Relaxed structures: Pm-3m KMgF3(100) on I4/mmm Sr2TiO4(001)

1 cell of KMgF3(100) on 1 of Sr2TiO4(001), with [001] along [010]; the film is strained by −1.7% and −1.7% in the plane and +1.3% along its normal. The learned potential PET-MAD placed the film on the substrate, for up to three pairs of terminations. DFT then relaxed up to 6 Å on each side of the interface, with the rest of the substrate held and the rest of the film rigid, and the same atoms of each slab alone.

The interface (15 F, 5 K, 5 Mg, 12 O, 6 Sr and 3 Ti atoms), relaxed in r2SCAN+rVV10:
46
Lattice="3.8813 0 0 0 3.8813 0 0 0 50.4" pbc="T T F"
O 3.874 3.88 6.948
Sr 1.946 1.946 7.115
Ti 0.002 0.004 8.888
O 1.937 0.001 8.902
O 3.878 1.942 8.9
Sr 1.942 1.944 10.747
O 3.876 0.001 10.902
O 1.941 1.941 13.214
Sr 0 0 13.373
O 1.941 0 15.204
O 0 1.941 15.204
Ti 1.941 1.941 15.204
Sr 0 0 17.035
O 1.941 1.941 17.194
O 0.001 0.001 19.495
Sr 1.941 1.941 19.662
O 1.942 0.001 21.485
Ti 3.88 0.001 21.473
O 0.002 1.942 21.485
O 0.002 0.001 23.427
Sr 1.94 1.942 23.359
Mg 0.001 0.001 25.413
F 1.942 0 25.458
F 0.001 1.942 25.458
F 0.001 0.001 27.444
K 1.944 1.941 27.465
Mg 0.002 0.002 29.449
F 1.942 0.001 29.453
F 0.001 1.942 29.453
F 0.001 0.002 31.455
K 1.942 1.943 31.455
Mg 0.001 0.002 33.456
F 1.942 0.002 33.456
F 0.001 1.943 33.456
F 0.001 0.002 35.456
K 1.942 1.943 35.456
Mg 0.001 0.002 37.455
F 1.942 0.002 37.455
F 0.001 1.943 37.455
F 3.881 0.002 39.459
K 1.939 1.939 39.452
F 1.94 0.002 41.457
Mg 3.88 0.002 41.47
F 0 1.942 41.457
K 1.941 1.942 43.414
F 3.88 0.002 43.471

The strained slab of Pm-3m KMgF3(100) alone (15 F, 5 K and 5 Mg atoms), relaxed in r2SCAN+rVV10:
25
Lattice="3.8813 0 0 0 3.8813 0 0 0 32" pbc="T T F"
F 1.94 0.005 6.961
F 3.876 1.947 6.958
Mg 3.879 0.007 7.078
F 3.88 0.005 9.031
K 1.941 1.945 8.976
Mg 0.001 0.006 11.029
F 1.942 0.005 11.019
F 3.881 1.946 11.021
F 0.001 0.005 13.027
K 1.942 1.946 13.027
Mg 0.001 0.005 15.027
F 1.942 0.005 15.027
F 0.001 1.946 15.027
F 0.001 0.005 17.027
K 1.942 1.946 17.027
Mg 0.001 0.005 19.027
F 1.942 0.005 19.027
F 0.001 1.946 19.027
F 3.881 0.005 21.03
K 1.939 1.942 21.023
F 1.94 0.005 23.028
Mg 3.88 0.005 23.041
F 0 1.945 23.029
F 3.88 0.005 25.042
K 1.941 1.944 24.985

The interface (15 F, 5 K, 5 Mg, 12 O, 6 Sr and 3 Ti atoms), relaxed in r2SCAN+rVV10:
46
Lattice="3.8813 0 0 0 3.8813 0 0 0 50.4" pbc="T T F"
O 3.874 3.88 6.673
Sr 1.946 1.946 6.84
Ti 0.002 0.004 8.613
O 1.937 0.001 8.627
O 3.878 1.942 8.625
Sr 1.942 1.944 10.472
O 3.876 0.001 10.626
O 1.941 1.941 12.939
Sr 0 0 13.098
O 1.941 0 14.929
O 0 1.941 14.929
Ti 1.941 1.941 14.929
Sr 0 0 16.76
O 1.941 1.941 16.919
O 3.88 0.003 19.225
Sr 1.942 1.94 19.381
Ti 0.003 0 21.221
O 1.94 0.003 21.22
O 0 1.944 21.22
Sr 1.944 1.941 23.033
O 3.879 0.003 23.18
F 1.94 1.942 25.604
K 0 0.001 25.741
Mg 1.94 1.942 27.633
F 1.94 0.002 27.658
F 0 1.942 27.657
F 1.94 1.943 29.649
K 3.88 0.003 29.659
F 1.94 0.003 31.656
F 0 1.944 31.656
Mg 1.94 1.944 31.656
K 0 0.003 33.656
F 1.94 1.944 33.656
F 1.94 0.003 35.656
F 0 1.944 35.656
Mg 1.94 1.944 35.656
K 0 0.003 37.656
F 1.94 1.944 37.656
F 1.938 0.005 39.663
Mg 1.941 1.946 39.654
F 3.881 1.944 39.664
K 3.88 0.003 41.709
F 1.938 1.944 41.654
Mg 1.937 1.944 43.608
F 1.935 0.003 43.729
F 3.877 1.944 43.725

The strained slab of Pm-3m KMgF3(100) alone (15 F, 5 K and 5 Mg atoms), relaxed in r2SCAN+rVV10:
25
Lattice="3.8813 0 0 0 3.8813 0 0 0 32" pbc="T T F"
K 3.88 0.007 7.012
F 1.938 1.948 6.956
F 1.938 0.007 8.97
Mg 1.939 1.948 8.951
F 3.879 1.948 8.97
K 3.881 0.007 10.973
F 1.939 1.948 10.965
F 1.94 0.008 12.972
Mg 1.94 1.948 12.972
F 3.881 1.948 12.972
K 3.881 0.008 14.972
F 1.94 1.948 14.972
F 1.94 0.008 16.972
Mg 1.94 1.948 16.972
F 3.881 1.948 16.972
K 3.881 0.008 18.972
F 1.94 1.948 18.972
F 1.937 0.009 20.978
F 3.881 1.949 20.98
Mg 1.941 1.95 20.969
K 3.88 0.007 23.025
F 1.938 1.949 22.97
Mg 1.937 1.949 24.924
F 1.935 0.008 25.044
F 3.877 1.948 25.041
